Relaxed structures: NaCu3V4O12

In NaCu3V4O12, one Cu atom in 6 was replaced by Ni, Zn or Cd. All runs used one cell of 40 atoms, in which the atoms and the lattice relaxed.

NaCu3V4O12 (Im-3), relaxed in r2SCAN:
{"group": "Im-3", "cell": {"a": 7.208}, "sites": [["Cu", "6b", 0, 0, 0.5], ["Na", "2a", 0, 0, 0], ["O", "24g", 0, 0.1857, 0.3028], ["V", "8c", 0.25, 0.25, 0.25]]}

NaCu3V4O12 (Im-3), relaxed in PBEsol:
{"group": "Im-3", "cell": {"a": 7.19}, "sites": [["Cu", "6b", 0, 0, 0.5], ["Na", "2a", 0, 0, 0], ["O", "24g", 0, 0.1852, 0.3031], ["V", "8c", 0.25, 0.25, 0.25]]}

NaCu3V4O12 (Im-3), relaxed in HSE06:
{"group": "Im-3", "cell": {"a": 7.188}, "sites": [["Cu", "6b", 0, 0, 0.5], ["Na", "2a", 0, 0, 0], ["O", "24g", 0, 0.1898, 0.2993], ["V", "8c", 0.25, 0.25, 0.25]]}

Ni substituting for Cu in NaCu3V4O12 (Im-3), 1 in 6, spin-polarized, relaxed in r2SCAN:
{"group": "Pmmm", "cell": {"a": 7.213, "b": 7.224, "c": 7.236}, "sites": [["Cu", "1b", 0.5, 0, 0], ["Cu", "1d", 0.5, 0, 0.5], ["Cu", "1e", 0, 0.5, 0], ["Cu", "1f", 0.5, 0.5, 0], ["Cu", "1g", 0, 0.5, 0.5], ["Na", "1a", 0, 0, 0], ["Na", "1h", 0.5, 0.5, 0.5], ["Ni", "1c", 0, 0, 0.5], ["O", "4u", 0, 0.303, 0.185], ["O", "4v", 0.5, 0.1974, 0.3144], ["O", "4w", 0.1848, 0, 0.3023], ["O", "4x", 0.3142, 0.5, 0.1986], ["O", "4y", 0.3031, 0.1865, 0], ["O", "4z", 0.1924, 0.3107, 0.5], ["V", "8A", 0.25, 0.2502, 0.249]]}

Ni substituting for Cu in NaCu3V4O12 (Im-3), 1 in 6, spin-polarized, relaxed in PBEsol (doubtful):
{"group": "Pmmm", "cell": {"a": 7.166, "b": 7.182, "c": 7.208}, "sites": [["Cu", "1c", 0, 0, 0.5], ["Cu", "1d", 0.5, 0, 0.5], ["Cu", "1e", 0, 0.5, 0], ["Cu", "1f", 0.5, 0.5, 0], ["Cu", "1g", 0, 0.5, 0.5], ["Na", "1a", 0, 0, 0], ["Na", "1h", 0.5, 0.5, 0.5], ["Ni", "1b", 0.5, 0, 0], ["O", "4u", 0, 0.3014, 0.1842], ["O", "4v", 0.5, 0.1973, 0.3162], ["O", "4w", 0.1849, 0, 0.3034], ["O", "4x", 0.3136, 0.5, 0.1964], ["O", "4y", 0.3099, 0.1804, 0], ["O", "4z", 0.1977, 0.314, 0.5], ["V", "8A", 0.25, 0.25, 0.2506]]}

Ni substituting for Cu in NaCu3V4O12 (Im-3), 1 in 6, spin-polarized, relaxed in HSE06:
{"group": "Pmmm", "cell": {"a": 7.201, "b": 7.24, "c": 7.251}, "sites": [["Cu", "1b", 0.5, 0, 0], ["Cu", "1d", 0.5, 0, 0.5], ["Cu", "1e", 0, 0.5, 0], ["Cu", "1f", 0.5, 0.5, 0], ["Cu", "1g", 0, 0.5, 0.5], ["Na", "1a", 0, 0, 0], ["Na", "1h", 0.5, 0.5, 0.5], ["Ni", "1c", 0, 0, 0.5], ["O", "4u", 0, 0.1864, 0.2976], ["O", "4v", 0.5, 0.3151, 0.1998], ["O", "4w", 0.3032, 0, 0.1854], ["O", "4x", 0.1971, 0.5, 0.3145], ["O", "4y", 0.186, 0.3059, 0], ["O", "4z", 0.3108, 0.1914, 0.5], ["V", "8A", 0.2494, 0.2501, 0.2492]]}

Zn substituting for Cu in NaCu3V4O12 (Im-3), 1 in 6, relaxed in r2SCAN:
{"group": "Pmmm", "cell": {"a": 7.209, "b": 7.215, "c": 7.23}, "sites": [["Cu", "1b", 0.5, 0, 0], ["Cu", "1d", 0.5, 0, 0.5], ["Cu", "1e", 0, 0.5, 0], ["Cu", "1f", 0.5, 0.5, 0], ["Cu", "1g", 0, 0.5, 0.5], ["Na", "1a", 0, 0, 0], ["Na", "1h", 0.5, 0.5, 0.5], ["O", "4u", 0, 0.3028, 0.185], ["O", "4v", 0.5, 0.1983, 0.3148], ["O", "4w", 0.1879, 0, 0.2972], ["O", "4x", 0.3138, 0.5, 0.1993], ["O", "4y", 0.3043, 0.1882, 0], ["O", "4z", 0.1933, 0.3105, 0.5], ["V", "8A", 0.2506, 0.2507, 0.2487], ["Zn", "1c", 0, 0, 0.5]]}

Zn substituting for Cu in NaCu3V4O12 (Im-3), 1 in 6, relaxed in PBEsol:
{"group": "Pmmm", "cell": {"a": 7.19, "b": 7.201, "c": 7.212}, "sites": [["Cu", "1b", 0.5, 0, 0], ["Cu", "1d", 0.5, 0, 0.5], ["Cu", "1e", 0, 0.5, 0], ["Cu", "1f", 0.5, 0.5, 0], ["Cu", "1g", 0, 0.5, 0.5], ["Na", "1a", 0, 0, 0], ["Na", "1h", 0.5, 0.5, 0.5], ["O", "4u", 0, 0.3031, 0.1846], ["O", "4v", 0.5, 0.198, 0.3153], ["O", "4w", 0.1877, 0, 0.2971], ["O", "4x", 0.3143, 0.5, 0.1988], ["O", "4y", 0.3046, 0.1879, 0], ["O", "4z", 0.1931, 0.3109, 0.5], ["V", "8A", 0.2506, 0.2508, 0.2487], ["Zn", "1c", 0, 0, 0.5]]}

Zn substituting for Cu in NaCu3V4O12 (Im-3), 1 in 6, relaxed in HSE06:
{"group": "Pmmm", "cell": {"a": 7.185, "b": 7.204, "c": 7.207}, "sites": [["Cu", "1b", 0.5, 0, 0], ["Cu", "1d", 0.5, 0, 0.5], ["Cu", "1e", 0, 0.5, 0], ["Cu", "1f", 0.5, 0.5, 0], ["Cu", "1g", 0, 0.5, 0.5], ["Na", "1a", 0, 0, 0], ["Na", "1h", 0.5, 0.5, 0.5], ["O", "4u", 0, 0.2993, 0.1891], ["O", "4v", 0.5, 0.202, 0.3101], ["O", "4w", 0.1908, 0, 0.295], ["O", "4x", 0.3087, 0.5, 0.2043], ["O", "4y", 0.3001, 0.1926, 0], ["O", "4z", 0.1964, 0.3057, 0.5], ["V", "8A", 0.2505, 0.2511, 0.2486], ["Zn", "1c", 0, 0, 0.5]]}

Cd substituting for Cu in NaCu3V4O12 (Im-3), 1 in 6, relaxed in r2SCAN (doubtful: the cells may differ in a second way, such as a distortion that only some of them made, so their differences needn't come from the stated change):
40
Lattice="-0.0116 7.1997 -0.0065 7.3908 -0.0117 0.0008 -0.0008 0.0066 -7.3536" pbc="T T T"
O 2.293 1.408 -7.34
O 5.106 1.394 -7.325
O 7.299 2.178 -6.004
O 7.292 5.043 -6.009
O 2.264 3.624 -5.908
O 5.032 3.611 -5.844
V 5.607 1.804 -5.68
V 2.003 1.761 -5.617
V 5.646 5.324 -5.478
V 1.952 5.388 -5.419
O 1.429 0.01 -5.326
O 5.862 0.012 -5.257
O 3.624 1.468 -5.036
O 3.613 5.767 -5.024
Cu 3.691 -0.001 -3.683
Cd 7.388 -0.007 -3.679
O 1.417 2.202 -3.65
Na 3.689 3.599 -3.685
Cu 7.381 3.594 -3.682
O 1.413 4.989 -3.745
O 5.955 4.997 -3.715
O 5.959 2.209 -3.617
O 3.762 1.429 -2.348
O 3.749 5.732 -2.334
O 1.512 7.187 -2.108
V 5.424 1.811 -1.952
O 5.945 7.188 -2.037
V 1.73 1.876 -1.888
V 5.366 5.438 -1.751
V 1.761 5.394 -1.688
O 2.344 3.588 -1.521
O 5.109 3.575 -1.459
O 0.083 2.158 -1.353
O 0.077 5.019 -1.359
Cu 3.694 -0.003 -0.003
Na 7.387 -0.008 -0.002
Cu 3.688 3.597 -0.006
Cu 7.381 3.59 -0.003
O 2.269 5.806 -0.042
O 5.082 5.79 -0.027

Cd substituting for Cu in NaCu3V4O12 (Im-3), 1 in 6, relaxed in PBEsol (doubtful: the cells may differ in a second way, such as a distortion that only some of them made, so their differences needn't come from the stated change):
40
Lattice="-0.0062 7.1964 -0.0076 7.2974 -0.0063 0.0003 -0.0003 0.0078 -7.3175" pbc="T T T"
O 2.26 1.402 -7.313
O 5.036 1.392 -7.296
O 7.241 2.19 -5.979
O 7.235 5.035 -5.977
O 2.267 3.624 -5.882
O 4.979 3.615 -5.839
V 1.947 1.778 -5.589
V 5.517 1.814 -5.629
V 5.553 5.344 -5.455
V 1.905 5.387 -5.409
O 1.424 0.011 -5.292
O 5.814 0.014 -5.245
O 3.603 1.462 -5.01
O 3.597 5.772 -4.997
Cu 3.645 0.003 -3.664
Cd 7.295 0.003 -3.662
Na 3.642 3.601 -3.667
Cu 7.29 3.598 -3.665
O 1.4 4.978 -3.714
O 5.881 4.988 -3.686
O 1.404 2.214 -3.645
O 5.886 2.222 -3.617
O 3.69 1.427 -2.336
O 3.684 5.74 -2.324
O 1.473 7.187 -2.088
O 5.863 7.19 -2.039
V 5.377 1.813 -1.921
V 1.731 1.861 -1.877
V 1.767 5.39 -1.699
V 5.336 5.424 -1.747
O 2.309 3.587 -1.493
O 5.02 3.578 -1.451
O 0.052 2.167 -1.352
O 0.049 5.011 -1.351
Cu 3.648 -0.001 -0.003
Na 7.294 -0.005 -0.003
Cu 3.644 3.598 -0.007
Cu 7.292 3.594 -0.006
O 2.252 5.811 -0.037
O 5.027 5.799 -0.02
